Relaxed structures: Ca3BAsO3

In Ca3BAsO3, every B atom was replaced by Al, Ga or In. Each began in the structure of Ca3BAsO3, and the atoms and the lattice relaxed within its symmetry.

Ca3BAsO3 (P63/mmc), relaxed in BLYP (VASP):
{"group": "P6_3/mmc", "cell": {"a": 5.164, "c": 12.338}, "sites": [["As", "2a", 0, 0, 0], ["B", "2c", "1/3", "2/3", 0.25], ["Ca", "2b", 0, 0, 0.25], ["Ca", "4f", "1/3", "2/3", 0.6066], ["O", "6h", 0.0243, 0.5121, 0.25]]}

Ca3AlAsO3 (P63/mmc), unstable to distortion according to a learned potential, relaxed in PBEsol (our DFT code):
{"group": "P6_3/mmc", "cell": {"a": 5.528, "c": 11.67}, "sites": [["Al", "2c", "1/3", "2/3", 0.25], ["As", "2a", 0, 0, 0], ["Ca", "2b", 0, 0, 0.25], ["Ca", "4f", "1/3", "2/3", 0.6086], ["O", "6h", 0.0158, 0.5079, 0.75]]}

Ca3AlAsO3 (P63/mmc), unstable to distortion according to a learned potential, relaxed in BLYP (VASP):
{"group": "P6_3/mmc", "cell": {"a": 5.662, "c": 11.994}, "sites": [["Al", "2c", "1/3", "2/3", 0.25], ["As", "2a", 0, 0, 0], ["Ca", "2b", 0, 0, 0.25], ["Ca", "4f", "1/3", "2/3", 0.611], ["O", "6h", 0.0109, 0.5054, 0.75]]}

Ca3AlAsO3 (P63/mmc), unstable to distortion according to a learned potential, relaxed in r2SCAN+D4 (our DFT code):
{"group": "P6_3/mmc", "cell": {"a": 5.53, "c": 11.75}, "sites": [["Al", "2c", "1/3", "2/3", 0.25], ["As", "2a", 0, 0, 0], ["Ca", "2b", 0, 0, 0.25], ["Ca", "4f", "1/3", "2/3", 0.6088], ["O", "6h", 0.0137, 0.5068, 0.75]]}

Ca3AlAsO3 (P63/mmc), unstable to distortion according to a learned potential, relaxed in LDA (CP2K):
{"group": "P6_3/mmc", "cell": {"a": 5.46, "c": 11.573}, "sites": [["Al", "2c", "1/3", "2/3", 0.25], ["As", "2a", 0, 0, 0], ["Ca", "2b", 0, 0, 0.25], ["Ca", "4f", "1/3", "2/3", 0.6064], ["O", "6h", 0.0156, 0.5078, 0.75]]}

Ca3GaAsO3 (P63/mmc), unstable to distortion according to a learned potential, relaxed in PBEsol (our DFT code):
{"group": "P6_3/mmc", "cell": {"a": 5.61, "c": 11.644}, "sites": [["As", "2a", 0, 0, 0], ["Ca", "2b", 0, 0, 0.25], ["Ca", "4f", "1/3", "2/3", 0.6069], ["Ga", "2c", "1/3", "2/3", 0.25], ["O", "6h", 0.0253, 0.5127, 0.75]]}

Ca3GaAsO3 (P63/mmc), unstable to distortion according to a learned potential, relaxed in BLYP (VASP):
{"group": "P6_3/mmc", "cell": {"a": 5.773, "c": 11.95}, "sites": [["As", "2a", 0, 0, 0], ["Ca", "2b", 0, 0, 0.25], ["Ca", "4f", "1/3", "2/3", 0.6093], ["Ga", "2c", "1/3", "2/3", 0.25], ["O", "6h", 0.0222, 0.5111, 0.75]]}

Ca3GaAsO3 (P63/mmc), unstable to distortion according to a learned potential, relaxed in r2SCAN+D4 (our DFT code):
{"group": "P6_3/mmc", "cell": {"a": 5.615, "c": 11.708}, "sites": [["As", "2a", 0, 0, 0], ["Ca", "2b", 0, 0, 0.25], ["Ca", "4f", "1/3", "2/3", 0.607], ["Ga", "2c", "1/3", "2/3", 0.25], ["O", "6h", 0.0234, 0.5117, 0.75]]}

Ca3GaAsO3 (P63/mmc), unstable to distortion according to a learned potential, relaxed in LDA (CP2K):
{"group": "P6_3/mmc", "cell": {"a": 5.568, "c": 11.518}, "sites": [["As", "2a", 0, 0, 0], ["Ca", "2b", 0, 0, 0.25], ["Ca", "4f", "1/3", "2/3", 0.6045], ["Ga", "2c", "1/3", "2/3", 0.25], ["O", "6h", 0.0268, 0.5134, 0.75]]}

Ca3InAsO3 (P63/mmc), unstable to distortion according to a learned potential, relaxed in PBEsol (our DFT code):
{"group": "P6_3/mmc", "cell": {"a": 5.959, "c": 11.517}, "sites": [["As", "2a", 0, 0, 0], ["Ca", "2b", 0, 0, 0.25], ["Ca", "4f", "1/3", "2/3", 0.6096], ["In", "2c", "1/3", "2/3", 0.25], ["O", "6h", 0.0429, 0.5214, 0.75]]}

Ca3InAsO3 (P63/mmc), unstable to distortion according to a learned potential, relaxed in BLYP (VASP):
{"group": "P6_3/mmc", "cell": {"a": 6.146, "c": 11.801}, "sites": [["As", "2a", 0, 0, 0], ["Ca", "2b", 0, 0, 0.25], ["Ca", "4f", "1/3", "2/3", 0.6127], ["In", "2c", "1/3", "2/3", 0.25], ["O", "6h", 0.0393, 0.5196, 0.75]]}

Ca3InAsO3 (P63/mmc), unstable to distortion according to a learned potential, relaxed in LDA (CP2K):
{"group": "P6_3/mmc", "cell": {"a": 5.911, "c": 11.385}, "sites": [["As", "2a", 0, 0, 0], ["Ca", "2b", 0, 0, 0.25], ["Ca", "4f", "1/3", "2/3", 0.6067], ["In", "2c", "1/3", "2/3", 0.25], ["O", "6h", 0.0446, 0.5223, 0.75]]}
